Relaxed point defects in InIBr (C2)

Each is one defect in a periodic cell, named by the atoms that it adds and removes. Nearby atoms may have rearranged, and its site needn't be the most stable one. Unless it was free, the lattice is the bulk crystal's, which may come from another functional.

Sn in place of one In atom (Br16I16In15Sn, charge +1), relaxed in r2SCAN+rVV10:
48
Lattice="-10.1043 -8.6073 -0.3245 10.1043 -8.6073 0.3245 0.6974 -8.6073 10.9976" pbc="T T T"
In -5.012 -8.894 -0.156
Br -2.004 -11.574 0.036
In 0.039 -8.599 0.032
Br -7.179 -7.438 0.001
In -0.034 -4.257 0.009
In 5.099 -12.846 0.174
In 5.047 -8.742 0.182
Br 3.041 -7.176 0.239
In 5.156 -4.442 0.176
Br -1.973 -2.613 0.156
Sn 0.249 -17.212 0.312
I -5.086 -10.317 2.14
I -0.092 -14.65 2.207
I -0.04 -5.772 2.253
I 4.909 -10.227 2.456
I -4.612 -14.508 3.076
I 0.467 -18.691 3.163
I 0.4 -10.206 3.196
I 5.473 -14.499 3.365
Br -2.698 -11.475 5.297
In -4.7 -8.632 5.34
Br 2.375 -15.707 5.439
In -4.717 -13.024 5.362
Br -6.753 -11.502 5.425
Br 2.356 -7.147 5.36
In 0.353 -17.23 5.525
In 0.347 -8.71 5.46
Br -1.649 -7.13 5.534
Br -1.678 -15.723 5.573
In 5.429 -13.016 5.648
In 0.384 -12.872 5.644
Br 7.464 -11.488 5.553
In 0.359 -4.461 5.561
In 5.41 -8.634 5.677
Br 3.404 -11.471 5.771
I -4.776 -14.512 7.647
I 0.279 -18.766 7.753
I 0.282 -10.125 7.785
I 5.356 -14.512 7.927
I -4.238 -18.892 8.529
I 0.833 -23.365 8.807
I 0.733 -14.395 8.767
I 5.805 -18.823 8.896
Br -2.426 -15.819 10.766
Br 2.624 -11.2 10.849
In 0.715 -21.69 10.947
Br 2.713 -20.148 10.905
Br 7.827 -15.882 11.136

Sn in place of one In atom (Br16I16In15Sn, charge -1), relaxed in r2SCAN+rVV10:
48
Lattice="-10.1043 -8.6073 -0.3245 10.1043 -8.6073 0.3245 0.6974 -8.6073 10.9976" pbc="T T T"
In -4.795 -12.998 -0.147
Br -7.167 -7.099 -0.084
In 0.089 -8.582 0.022
Br -1.953 -2.926 0.027
Br -1.819 -11.57 0.106
Br 3.021 -6.95 0.329
I -5.092 -10.123 2.089
I -0.349 -14.642 2.341
I -0.166 -5.873 2.302
I 5.335 -10.122 2.523
I -4.618 -14.509 3.088
I 0.359 -18.855 3.229
I 0.452 -10.252 3.197
I 5.444 -14.485 3.369
Br -2.67 -11.493 5.168
In 0.292 -13.08 5.341
In -4.713 -13.005 5.342
In -4.682 -8.667 5.344
Br 2.384 -7.213 5.346
Br 2.356 -15.858 5.438
Br -6.74 -11.475 5.404
In 0.328 -17.399 5.51
In 0.392 -8.785 5.5
Br -1.67 -7.286 5.471
Br 7.404 -11.493 5.627
In 0.335 -4.424 5.621
Br -1.698 -15.863 5.745
In 5.377 -13.034 5.659
In 5.391 -8.666 5.657
Br 3.35 -11.523 5.788
I -4.803 -14.448 7.638
I 0.262 -18.866 7.81
I 0.335 -10.267 7.761
I 5.407 -14.525 7.928
I -4.29 -18.729 8.561
I 0.319 -23.209 8.657
I 0.776 -14.507 8.697
I 6.242 -18.681 8.753
Br -2.424 -15.665 10.728
In -4.431 -17.227 10.822
Br 3.235 -19.228 10.878
Sn 1.149 -21.601 11.008
In 0.795 -13.055 10.998
Br 2.799 -11.528 10.954
In 5.851 -21.38 11.11
In 5.399 -17.49 11.12
Br 7.511 -15.847 11.158
In 10.455 -17.089 11.306

Sn in place of one In atom (Br16I16In15Sn, atomic moments summing to 0.7 μB), relaxed in r2SCAN+rVV10:
48
Lattice="-10.1043 -8.6073 -0.3245 10.1043 -8.6073 0.3245 0.6974 -8.6073 10.9976" pbc="T T T"
Br -7.165 -7.45 -0.186
Sn -9.82 -8.741 -0.117
Br -1.992 -2.682 -0.034
Br 2.053 -11.603 0.099
In -0.031 -8.616 0.051
In 5.1 -12.838 0.182
In 5.012 -8.72 0.17
In 5.186 -4.464 0.228
Br 3.017 -7.153 0.254
Br -2.077 -11.61 0.42
I -0.043 -14.742 2.113
I -5.235 -10.275 2.152
I -0.012 -5.678 2.283
I 4.957 -10.192 2.453
I 0.389 -18.636 2.834
I -4.575 -14.498 3.087
I 0.423 -10.203 3.229
I 5.5 -14.443 3.373
Br -2.679 -11.486 5.324
In -4.456 -17.164 5.419
In -4.704 -12.997 5.363
Br -6.749 -11.462 5.383
In 0.365 -8.642 5.436
Br 2.363 -7.072 5.353
Br 2.378 -15.794 5.522
Br -1.624 -7.057 5.488
In 0.377 -17.559 5.644
In 0.389 -13.045 5.604
Br 7.489 -11.437 5.561
In 0.387 -21.52 5.684
In 5.255 -17.134 5.657
Br -1.616 -15.785 5.7
In 5.438 -12.967 5.664
Br 3.408 -11.463 5.802
I -4.857 -14.469 7.656
I 0.249 -10.103 7.714
I 5.434 -14.473 7.94
I 0.378 -18.883 8.218
I -4.089 -18.905 8.532
I 0.724 -23.161 8.693
I 0.703 -14.486 8.776
I 5.738 -18.801 8.885
Br 2.674 -11.275 10.584
In -4.31 -17.51 10.832
Br -2.416 -15.828 10.825
In 0.666 -21.641 10.934
In 0.701 -12.884 10.98
Br 7.779 -15.844 11.092

Sn in place of one In atom (Br16I16In15Sn, charge -2, atomic moments summing to 0.7 μB), loosely relaxed in r2SCAN+rVV10:
48
Lattice="-10.1043 -8.6073 -0.3245 10.1043 -8.6073 0.3245 0.6974 -8.6073 10.9976" pbc="T T T"
In -5.015 -12.895 -0.135
Br -7.03 -7.029 -0.065
In -0.014 -4.428 0.016
Br -2.004 -2.833 -0.022
In 0.039 -13.216 0.084
Br -1.973 -11.528 0.121
In 0.129 -8.747 0.144
In 5.063 -12.693 0.179
Br 2.821 -7.038 0.427
I -5.167 -10.132 2.093
I -0.353 -5.862 2.294
I 5.08 -10.204 2.496
I 0.056 -14.792 2.953
I -4.382 -14.558 3.013
I 0.286 -18.776 3.142
I 5.407 -14.499 3.363
I 0.39 -10.223 3.445
Br 2.544 -7.253 4.815
Br -6.7 -11.572 5.185
Br -2.692 -11.565 5.227
In 0.26 -17.045 5.268
In -4.693 -13.137 5.318
Br -1.793 -7.336 5.345
In 0.351 -21.353 5.365
In -4.689 -8.779 5.457
In 5.355 -8.738 5.499
In 0.289 -12.842 5.597
Br 2.507 -15.897 5.723
In 5.388 -13.115 5.688
Br 7.39 -11.543 5.674
In 0.475 -8.475 5.708
Br 3.388 -11.557 5.871
Br -1.857 -15.854 6.074
I 0.355 -18.802 7.541
I -5.003 -14.512 7.618
I -9.294 -14.806 7.657
I 0.365 -10.161 7.858
I 5.402 -14.561 8.01
I -4.384 -18.791 8.562
I 5.674 -18.882 8.748
I 0.765 -14.528 8.757
Br -2.353 -15.755 10.678
Sn 0.667 -24.67 10.779
In -4.356 -17.276 10.809
Br 2.691 -20.046 11.048
Br 2.752 -11.571 11.024
In 5.713 -17.156 11.103
Br 8.028 -15.53 11.058

Sn in place of one In atom (Br16I16In15Sn, charge -3), relaxed in r2SCAN+rVV10:
48
Lattice="-10.1043 -8.6073 -0.3245 10.1043 -8.6073 0.3245 0.6974 -8.6073 10.9976" pbc="T T T"
In -5.102 -4.701 -0.097
Sn -0.412 -15.917 0.005
In -0.134 -11.595 -0.002
Br -3.641 -7.463 0.08
Br 6.629 -7.407 0.223
In -0.562 -7.067 0.246
Br -2.703 -12.051 0.269
In 4.593 -4.786 0.529
Br -2.284 -3.79 0.635
I 0.066 -18.184 2.05
I 0.437 -13.662 2.123
I 1.343 -4.752 2.104
I -5.699 -10.232 2.182
I -0.072 -9.676 2.165
I 4.858 -10.243 2.557
I -4.373 -14.6 3.174
I 5.08 -14.545 3.517
Br -2.486 -11.517 5.144
In -4.55 -8.629 5.333
Br -1.513 -7.501 5.304
In -4.645 -17.285 5.371
In -4.499 -13.043 5.409
Br 7.493 -11.657 5.37
In 0.462 -5.228 5.402
Br -1.455 -16.487 5.467
In 0.504 -14.291 5.491
In 0.463 -9.677 5.477
Br 2.42 -7.483 5.491
Br -6.659 -11.745 5.575
In 0.412 -18.725 5.706
Br 2.375 -16.562 5.667
In 5.366 -12.992 5.752
Br 3.347 -11.476 5.962
I -4.257 -14.589 7.632
I 5.541 -14.56 7.962
I -3.706 -18.691 8.312
I 6.285 -18.97 8.746
I 0.866 -13.607 8.745
I 0.661 -22.249 8.789
I 0.276 -18.081 9.011
I 0.126 -9.598 8.975
Br 3.349 -11.152 10.103
Br -6.721 -15.936 10.417
Br 3.232 -19.996 10.584
In -4.908 -17.81 10.64
Br 3.489 -16.117 10.847
In 5.319 -17.863 11.036
In 0.863 -11.704 10.989

Sn in place of one In atom (Br16I16In15Sn, charge +1), relaxed in HSE06:
48
Lattice="-10.1043 -8.6073 -0.3245 10.1043 -8.6073 0.3245 0.6974 -8.6073 10.9976" pbc="T T T"
In -5.013 -8.882 -0.154
Br -1.995 -11.57 0.025
In 0.036 -8.589 0.031
Br -7.182 -7.437 -0.012
In -0.038 -4.255 0.01
Br -1.95 -2.6 0.145
In 5.108 -12.846 0.173
In 5.052 -8.737 0.183
Br 3.056 -7.176 0.228
In 5.152 -4.441 0.175
Sn 0.252 -17.209 0.315
I -5.079 -10.318 2.125
I -0.073 -14.673 2.179
I -0.031 -5.776 2.237
I 4.913 -10.227 2.439
I -4.622 -14.51 3.1
I 0.451 -18.655 3.151
I 0.387 -10.211 3.212
I 5.456 -14.503 3.38
Br -2.709 -11.481 5.307
In -4.697 -8.628 5.342
Br 2.361 -15.715 5.439
In -4.715 -13.024 5.367
Br -6.737 -11.502 5.416
Br 2.344 -7.15 5.367
In 0.356 -17.239 5.521
In 0.348 -8.709 5.462
Br -1.636 -7.133 5.523
Br -1.66 -15.731 5.557
In 5.426 -13.019 5.646
In 0.384 -12.863 5.638
Br 7.444 -11.491 5.56
In 0.358 -4.443 5.559
In 5.41 -8.631 5.673
Br 3.417 -11.475 5.765
I -4.769 -14.517 7.63
I 0.292 -18.773 7.738
I 0.291 -10.118 7.78
I 5.37 -14.512 7.91
I -4.254 -18.893 8.549
I 0.72 -14.392 8.785
I 0.828 -23.408 8.862
I 5.791 -18.824 8.914
Br -2.431 -15.818 10.777
In 0.716 -21.683 10.944
Br 2.706 -20.149 10.911
Br 2.601 -11.192 10.866
Br 7.829 -15.886 11.15

Sn in place of one In atom (Br16I16In15Sn, atomic moments summing to 0.7 μB), relaxed in HSE06:
48
Lattice="-10.1043 -8.6073 -0.3245 10.1043 -8.6073 0.3245 0.6974 -8.6073 10.9976" pbc="T T T"
Br -7.166 -7.451 -0.196
Sn -9.82 -8.742 -0.108
Br -1.977 -2.676 -0.053
Br 2.038 -11.606 0.112
In -0.032 -8.608 0.056
In 5.103 -12.836 0.179
In 5.018 -8.716 0.172
Br 3.033 -7.151 0.245
In 5.176 -4.454 0.222
Br -2.06 -11.612 0.414
I -0.027 -14.774 2.091
I -5.225 -10.276 2.133
I 0 -5.683 2.265
I 4.969 -10.197 2.438
I 0.391 -18.611 2.825
I -4.58 -14.5 3.103
I 0.42 -10.21 3.247
I 5.474 -14.447 3.39
Br -2.691 -11.481 5.33
In -4.469 -17.16 5.416
In -4.698 -12.997 5.363
Br -6.728 -11.465 5.375
In 0.365 -8.642 5.444
Br 2.351 -7.073 5.364
Br 2.363 -15.804 5.527
Br -1.612 -7.055 5.471
In 0.377 -17.565 5.642
In 0.391 -13.041 5.594
Br 7.469 -11.442 5.559
In 0.386 -21.501 5.678
In 5.261 -17.132 5.658
Br -1.604 -15.796 5.692
In 5.432 -12.969 5.664
Br 3.423 -11.454 5.792
I -4.844 -14.465 7.639
I 0.257 -10.099 7.723
I 5.44 -14.472 7.925
I 0.384 -18.881 8.201
I -4.094 -18.915 8.554
I 0.709 -23.175 8.726
I 0.692 -14.484 8.797
I 5.72 -18.805 8.904
Br 2.66 -11.276 10.585
In -4.312 -17.496 10.832
Br -2.426 -15.821 10.841
In 0.669 -21.648 10.948
In 0.697 -12.88 10.975
Br 7.778 -15.848 11.102

Sn in place of one In atom (Br16I16In15Sn, charge -1), loosely relaxed in HSE06:
48
Lattice="-10.1043 -8.6073 -0.3245 10.1043 -8.6073 0.3245 0.6974 -8.6073 10.9976" pbc="T T T"
In -5.09 -8.857 -0.143
Sn 0.014 -16.83 0.04
Br -3.117 -7.28 -0.039
In 5.088 -8.828 0.184
In 5.003 -4.346 0.18
In -0.051 -8.626 0.331
Br 2.121 -11.555 0.436
Br 3.138 -7.233 0.386
Br -2.207 -11.486 0.731
I -0.078 -14.471 1.811
I -5.529 -10.252 2.127
I -0.169 -18.554 2.32
I 0.02 -5.678 2.254
I 5.25 -10.277 2.453
I -4.613 -14.445 3.06
I 5.548 -14.419 3.404
I 0.511 -10.117 3.404
In -4.391 -17.099 5.33
Br 2.372 -15.848 5.254
In -4.602 -12.966 5.336
Br -2.621 -11.443 5.27
In 0.383 -17.917 5.364
Br -6.667 -11.461 5.441
Br 2.364 -6.92 5.39
Br -1.602 -15.866 5.479
Br -1.618 -6.949 5.527
In 5.165 -17.093 5.604
In 0.422 -13.451 5.637
In 0.387 -8.494 5.554
In 5.382 -12.985 5.705
Br 7.436 -11.467 5.663
In 0.396 -21.307 5.761
Br 3.387 -11.476 5.798
I -4.723 -14.464 7.598
I 0.317 -9.944 7.825
I 5.352 -14.505 7.958
I 0.423 -19.105 8.508
I -4.092 -18.869 8.571
I 0.717 -23.064 8.716
I 0.815 -14.875 8.78
I 5.682 -18.831 8.878
Br 2.759 -11.616 10.432
Br -1.418 -11.798 10.48
In 0.576 -21.076 10.606
Br -6.43 -15.91 10.729
In 0.736 -13.073 10.835
In -4.382 -12.983 10.827
Br 7.841 -15.913 11.043

Sn in place of one In atom (Br16I16In15Sn, charge -2, atomic moments summing to 0.7 μB), loosely relaxed in HSE06:
48
Lattice="-10.1043 -8.6073 -0.3245 10.1043 -8.6073 0.3245 0.6974 -8.6073 10.9976" pbc="T T T"
In -4.951 -12.896 -0.106
Br -7.039 -7.065 -0.131
In -0.032 -4.191 0.004
Br 1.973 -11.601 0.099
Br 2.027 -2.755 0.12
Br -1.924 -11.556 0.22
In 0.172 -8.788 0.183
In 5.146 -8.712 0.244
In 0.003 -13.355 0.273
Br 3.027 -7.113 0.387
I -5.092 -10.072 2.085
I -0.373 -5.737 2.212
I 4.969 -10.38 2.638
I 0.019 -14.404 2.945
I -4.295 -14.606 3.021
I 0.216 -18.599 3.292
I 5.271 -14.537 3.421
I 0.356 -10.295 3.368
Br 2.516 -7.255 4.651
Br -6.73 -11.625 5.042
In 0.32 -4.249 5.208
In -4.687 -13.114 5.259
Br -2.74 -11.498 5.265
Br -1.743 -7.282 5.256
In -4.703 -8.75 5.476
In 5.335 -8.75 5.519
In 0.474 -8.523 5.487
In 0.284 -17.357 5.684
In 5.351 -13.097 5.695
In 0.253 -12.899 5.698
Br 7.386 -11.581 5.676
Br 2.377 -15.934 5.781
Br 3.369 -11.561 6.018
Br -1.748 -15.937 6.149
I -9.158 -14.719 7.521
I -4.944 -14.505 7.546
I 0.352 -10.026 7.732
I 0.431 -19.053 7.809
I 5.41 -14.587 7.961
I -4.309 -18.808 8.585
I 5.48 -18.836 8.785
I 0.881 -14.426 8.859
Sn 0.592 -24.667 10.381
Br -2.323 -15.745 10.662
In -4.335 -17.249 10.791
Br 7.962 -15.444 10.798
Br -1.337 -11.254 10.893
In 5.689 -21.349 11.152

Sn in place of one In atom (Br16I16In15Sn, charge -3), relaxed in HSE06:
48
Lattice="-10.1043 -8.6073 -0.3245 10.1043 -8.6073 0.3245 0.6974 -8.6073 10.9976" pbc="T T T"
In -5.259 -4.646 -0.064
Sn -0.354 -15.829 0.018
In -0.074 -11.529 0.015
Br -3.771 -7.472 -0.027
In 0.063 -3.045 0.035
Br 6.62 -7.391 0.279
In 4.507 -4.672 0.411
In -0.676 -7.041 0.517
Br -2.5 -12.137 0.609
Br -2.303 -3.753 0.868
I 0.142 -18.149 2.032
I 0.821 -13.73 2.023
I 1.434 -4.758 2.007
I -5.736 -10.245 2.072
I 0.28 -9.739 2.215
I 4.554 -10.283 2.455
I -4.586 -14.647 3.172
I 5.125 -14.662 3.53
Br -2.484 -11.585 5.08
Br -1.48 -7.564 5.148
Br 7.471 -11.606 5.243
Br -1.42 -16.372 5.294
In -4.606 -17.306 5.404
In -4.485 -13.103 5.394
In -4.569 -8.665 5.406
In 0.449 -5.267 5.391
In 0.489 -14.068 5.48
Br -6.581 -11.724 5.605
In 0.504 -9.722 5.583
In 5.463 -13.067 5.703
Br 2.427 -7.508 5.737
In 0.489 -18.508 5.811
Br 3.402 -11.624 5.938
Br 2.422 -16.344 5.982
I -4.075 -14.607 7.612
I 5.868 -14.551 7.926
I -3.71 -18.894 8.367
I -3.786 -10.479 8.531
I 0.361 -22.287 8.785
I 0.652 -13.639 8.931
I 0.02 -9.555 9.043
I 0.113 -18.008 9.146
Br 3.217 -11.167 10.003
Br -6.759 -15.97 10.089
Br 3.116 -20.071 10.226
In -4.999 -17.832 10.537
Br 3.5 -16.118 10.575
In 5.369 -17.746 11.01

One interstitial H atom (Br16HI16In16, charge +1), relaxed in r2SCAN+rVV10:
49
Lattice="-10.1043 -8.6073 -0.3245 10.1043 -8.6073 0.3245 0.6974 -8.6073 10.9976" pbc="T T T"
In -5.047 -4.333 -0.152
In -5.123 -8.626 -0.134
Br -7.151 -7.078 -0.079
Br -2.036 -2.841 0.015
Br 1.948 -11.635 0.139
Br -2.137 -11.447 0.143
In 0.023 -8.618 0.079
In 4.997 -8.715 0.16
Br 3.029 -7.111 0.363
I -5.223 -10.157 2.09
I -0.131 -5.866 2.289
I -0.398 -14.47 2.363
I 4.988 -10.193 2.44
H -2.269 -14.339 2.663
I -4.211 -14.446 2.975
I 0.445 -18.801 3.227
I 0.533 -10.162 3.25
I 5.536 -14.464 3.383
Br -6.611 -11.643 5.206
Br -2.535 -11.427 5.24
Br 2.404 -15.726 5.325
In -4.684 -8.621 5.272
In -4.49 -13.004 5.392
Br 2.474 -7.086 5.427
In 0.444 -17.339 5.517
In 0.444 -8.627 5.477
In 0.387 -4.33 5.484
Br -1.619 -7.151 5.594
Br -1.602 -15.836 5.669
In 5.462 -13.021 5.678
In 0.502 -12.884 5.728
Br 7.465 -11.452 5.66
In 5.472 -8.756 5.716
Br 3.46 -11.445 5.787
I -4.667 -14.513 7.611
I 0.543 -18.817 7.796
I 0.373 -10.119 7.774
I 5.335 -14.546 7.928
I -4.341 -18.723 8.572
I 0.711 -23.127 8.726
I 0.77 -14.543 8.739
I 5.591 -18.808 8.881
Br -2.364 -15.755 10.764
In 0.53 -21.602 10.93
Br 2.665 -11.457 10.882
In 0.669 -8.768 10.931
Br 7.749 -15.829 10.997
In 0.657 -13.026 10.994
In 5.629 -12.886 10.953

One interstitial H atom (Br16HI16In16, charge -1), relaxed in r2SCAN+rVV10:
49
Lattice="-10.1043 -8.6073 -0.3245 10.1043 -8.6073 0.3245 0.6974 -8.6073 10.9976" pbc="T T T"
In -5.045 -8.789 -0.153
Br -1.979 -11.609 0.012
In -0.02 -8.694 0.015
In 0.058 -4.464 0.026
In 0.083 -0.108 0.027
Br -7.055 -7.258 0.066
Br -1.971 -2.927 0.095
In 5.125 -8.723 0.168
Br 3.068 -7.228 0.25
In 5.094 -4.446 0.247
I -4.981 -10.272 2.119
I -0.068 -14.544 2.209
I 0.016 -5.881 2.33
I 5.078 -10.229 2.427
I -4.435 -14.687 3.042
I 0.258 -18.761 3.189
I 5.616 -14.452 3.308
I -0.256 -10.201 3.259
Br 2.341 -15.379 5.269
In -5.256 -13.337 5.333
H -6.992 -13.215 5.313
In -9.287 -12.735 5.317
Br -3.347 -11.602 5.315
In -4.542 -8.605 5.297
Br 2.524 -7.633 5.255
In -4.28 -17.311 5.352
Br -1.399 -15.884 5.491
In 0.184 -13.072 5.495
In 0.279 -8.746 5.505
In 0.794 -17.427 5.563
In 5.357 -13.062 5.636
Br 3.308 -11.557 5.622
Br 7.448 -11.608 5.648
Br -1.441 -6.888 5.721
Br 3.083 -18.89 5.938
I -4.509 -14.677 7.644
I 0.129 -10.228 7.775
I -0.105 -18.712 7.864
I 5.289 -14.478 7.964
I -4.338 -18.892 8.583
I 1.042 -23.128 8.671
I 0.738 -14.535 8.733
I 5.876 -18.821 8.899
Br -2.313 -15.861 10.759
In -4.313 -12.958 10.787
Br 2.76 -11.519 10.874
In 0.812 -21.664 10.952
Br 2.771 -20.051 11.016
Br 7.841 -15.781 10.977

One interstitial H atom (Br16HI16In16, atomic moments summing to 0.7 μB), loosely relaxed in r2SCAN+rVV10:
49
Lattice="-10.1043 -8.6073 -0.3245 10.1043 -8.6073 0.3245 0.6974 -8.6073 10.9976" pbc="T T T"
In -0.082 -12.973 0.017
In -4.224 -9.366 -0.013
In 0.04 -8.6 0.023
In -0.114 -4.426 0.039
Br -2.111 -2.854 0.076
Br -2.265 -11.2 0.215
In 5.043 -8.645 0.244
Br 3.018 -7.088 0.328
H 2.273 -15.41 1.189
I -5.521 -10.064 2.282
I -0.15 -5.862 2.335
I 0.43 -14.594 2.363
I 4.937 -10.138 2.504
I -4.651 -14.383 3.103
I 0.458 -10.216 3.226
I 0.402 -18.803 3.264
I 5.368 -14.456 3.404
Br -2.685 -11.382 5.295
In -4.702 -8.622 5.316
In -4.658 -17.156 5.363
In -4.715 -12.907 5.383
Br 2.402 -7.184 5.365
In 0.302 -17.327 5.534
In 0.425 -12.962 5.514
Br 7.435 -11.458 5.529
In 0.376 -8.709 5.496
In 0.335 -21.555 5.601
Br 2.367 -15.829 5.594
Br -1.672 -15.728 5.575
Br -6.758 -11.411 5.601
Br -1.668 -7.199 5.554
In 5.415 -12.98 5.689
Br 3.394 -11.442 5.846
I -4.687 -14.427 7.644
I 0.149 -18.782 7.838
I 0.286 -10.196 7.78
I 5.405 -14.462 7.978
I -4.627 -18.661 8.572
I 0.758 -23.163 8.669
I 0.763 -14.475 8.741
I 5.869 -18.68 8.937
Br -6.297 -15.913 10.725
Br 2.717 -19.981 10.839
Br -2.341 -15.745 10.811
Br 2.594 -11.473 10.977
In 5.577 -21.404 11.119
In 5.448 -12.967 11.125
In 10.62 -17.246 11.187
Br 7.741 -15.668 11.202

One interstitial Mg atom (Br16I16In16Mg, charge +2), relaxed in r2SCAN+rVV10:
49
Lattice="-10.1043 -8.6073 -0.3245 10.1043 -8.6073 0.3245 0.6974 -8.6073 10.9976" pbc="T T T"
In -5.012 -12.921 -0.136
Br -7.039 -7.159 -0.059
In 0.014 -12.964 0.015
Br -2.007 -11.424 0.046
Br -2.009 -3.064 0.118
In 5.174 -8.694 0.179
Br 3.069 -7.299 0.416
I -5.137 -10.186 2.1
I -0.032 -14.474 2.258
I -0.188 -5.699 2.359
I 5.317 -10.191 2.507
Mg 7.835 -12.118 2.996
I 0.199 -18.857 3.119
I -4.63 -14.482 3.062
I 0.469 -10.17 3.227
I 5.719 -14.282 3.269
Br 2.407 -15.942 5.192
In -4.656 -12.984 5.313
Br -2.641 -11.434 5.26
In 0.315 -17.348 5.449
In -4.72 -17.137 5.395
In -9.422 -13.039 5.404
In 0.364 -12.919 5.425
In -4.596 -8.769 5.356
Br 2.394 -7.182 5.424
Br -1.668 -15.779 5.504
Br 7.488 -11.634 5.533
Br -6.656 -11.401 5.469
In 0.345 -8.718 5.519
Br -1.631 -7.13 5.615
In 5.292 -13.104 5.731
Br 3.406 -11.457 5.69
I -4.746 -14.492 7.587
I 0.235 -18.818 7.728
I 0.355 -10.215 7.792
I 5.268 -14.567 7.967
I -4.314 -18.788 8.527
I 0.837 -14.603 8.638
I 0.861 -23.087 8.741
I 5.947 -18.799 8.911
In -9.327 -17.131 10.581
In -4.634 -13.008 10.601
Br -2.32 -15.745 10.729
In -4.308 -17.318 10.821
Br 2.709 -19.98 10.872
In 0.876 -13.138 10.876
Br 2.748 -11.475 10.875
In 0.64 -17.363 10.96
Br 7.835 -15.706 11.075

One interstitial Mg atom (Br16I16In16Mg), relaxed in r2SCAN+rVV10:
49
Lattice="-10.1043 -8.6073 -0.3245 10.1043 -8.6073 0.3245 0.6974 -8.6073 10.9976" pbc="T T T"
In -0.125 -12.989 0.018
Br -2.152 -11.476 -0.007
Br -7.089 -7.127 -0.039
In -0.471 -4.568 0.079
In 5.012 -12.876 0.229
Br 1.979 -2.772 0.157
In 9.975 -8.675 0.339
Br 7.656 -10.868 0.539
I -5.174 -10.213 2.096
I -0.206 -14.506 2.253
Mg -7.783 -11.583 2.387
I 4.56 -10.182 2.506
I 1.081 -5.479 2.795
I -4.752 -14.684 2.914
I 0.268 -10.068 3.202
I 5.743 -14.48 3.305
I 0.228 -18.571 3.532
Br 2.613 -15.794 4.869
Br -6.841 -11.726 4.995
Br -2.789 -11.567 5.005
In -4.691 -13.221 5.188
Br -1.766 -15.875 5.397
In 0.25 -12.911 5.353
In -4.598 -8.605 5.393
In 5.294 -13.061 5.578
Br 7.3 -11.481 5.647
In 0.295 -8.827 5.608
In 5.366 -8.783 5.623
Br 3.277 -11.524 5.713
Br -1.675 -7.197 5.729
Br 2.413 -7.466 5.844
In 0.554 -16.759 6.045
In 10.154 -12.97 6.036
I -4.839 -14.462 7.576
I 0.636 -18.823 7.847
I 5.186 -14.568 7.845
I 0.035 -10.422 7.809
I 0.816 -14.762 8.171
I -4.353 -18.822 8.506
I 5.604 -18.913 8.736
I 0.859 -23.084 8.77
In -4.44 -17.319 10.745
In 1.012 -17.13 10.754
Br -2.342 -15.878 10.788
Br 7.792 -15.751 10.865
Br 2.596 -20.037 11.015
Br 3.985 -15.985 11.046
In 5.725 -13.194 10.951
In 6.088 -17.65 11.143

One interstitial Mg atom (Br16I16In16Mg, charge +1, atomic moments summing to 0.7 μB), relaxed in r2SCAN+rVV10:
49
Lattice="-10.1043 -8.6073 -0.3245 10.1043 -8.6073 0.3245 0.6974 -8.6073 10.9976" pbc="T T T"
In -5.022 -8.622 -0.136
Br -7.019 -7.057 -0.141
In 0.099 -4.369 0.024
Br -2.005 -11.5 0.099
Br -2.014 -2.934 0.19
Br 3.146 -7.587 0.373
I -5.095 -10.158 2.077
I 0.002 -14.47 2.265
I 0.192 -5.919 2.309
Mg 2.859 -7.977 2.859
I -4.86 -14.587 3.01
I 4.785 -10.063 2.967
I 0.606 -10.042 3.124
I 0.33 -18.765 3.214
I 5.36 -14.357 3.382
Br -2.636 -11.655 4.845
Br -6.804 -11.503 5.23
In -4.749 -12.984 5.29
In -4.71 -8.632 5.297
Br 2.345 -15.757 5.444
Br 2.349 -7.342 5.356
In 0.324 -17.295 5.486
Br -1.709 -7.164 5.479
In -4.471 -17.355 5.621
Br -1.668 -15.705 5.606
In 0.422 -13.075 5.56
In 0.166 -8.824 5.551
In 5.3 -13.037 5.747
Br 7.365 -11.51 5.683
In 10.364 -12.835 5.816
Br 3.29 -11.539 6.156
I -4.842 -14.446 7.579
I 0.24 -18.81 7.748
I 0.073 -10.243 7.816
I 5.414 -14.61 7.975
I 5.7 -18.836 8.454
I -4.185 -18.807 8.645
I 0.793 -23.064 8.659
I 0.888 -14.487 8.75
In -4.444 -12.882 10.639
Br -2.326 -15.641 10.745
In 0.515 -17.25 10.771
Br 2.715 -20.013 10.889
In 0.739 -21.619 10.972
Br 2.775 -11.413 10.951
In 6.167 -17.872 11.125
Br 7.817 -15.802 11.091
In 5.834 -12.978 11.104
In 10.684 -17.131 11.312

One interstitial Mg atom (Br16I16In16Mg, charge -1, atomic moments summing to 0.7 μB), relaxed in r2SCAN+rVV10:
49
Lattice="-10.1043 -8.6073 -0.3245 10.1043 -8.6073 0.3245 0.6974 -8.6073 10.9976" pbc="T T T"
In -0.128 -13.041 0.01
Br -2.121 -11.48 -0.033
Br 1.926 -11.537 0.118
Br -7.099 -7.131 0.069
In -0.086 -0.191 0.111
In -0.594 -4.672 0.278
Br 1.994 -2.983 0.262
Br 7.625 -10.849 0.484
I -5.124 -10.223 2.046
I -0.275 -14.559 2.258
Mg -7.733 -11.724 2.497
I 4.531 -10.156 2.484
I -4.941 -14.642 2.794
I 1.002 -5.588 2.932
I 5.935 -14.447 3.225
I 0.265 -10.05 3.179
I 0.295 -18.587 3.46
Br 2.717 -15.662 4.894
Br -6.664 -11.84 4.916
Br -2.753 -11.522 5.003
In -4.3 -13.526 5.214
Br -2.143 -15.383 5.44
In 0.249 -12.882 5.352
In 5.361 -13.083 5.503
In 5.298 -17.239 5.617
Br 7.331 -11.435 5.634
In 0.27 -8.808 5.589
In 5.334 -8.8 5.568
Br 3.334 -11.553 5.675
Br -1.665 -7.174 5.73
In 0.16 -21.427 5.836
Br 2.434 -7.529 5.893
In 0.482 -16.613 6.057
I -5.116 -14.361 7.686
I 5.261 -14.557 7.792
I 0.08 -10.418 7.79
I 0.937 -18.775 7.932
I 0.814 -14.598 8.297
I -4.497 -18.827 8.479
I 5.535 -18.9 8.719
I 0.839 -23.181 8.788
In -4.463 -17.317 10.72
In 0.983 -17.057 10.701
Br -2.357 -15.901 10.651
Br 7.791 -15.791 10.808
In 5.734 -13.19 10.924
Br 3.964 -15.94 10.98
In 5.68 -21.499 11.089
In 6.061 -17.644 11.114
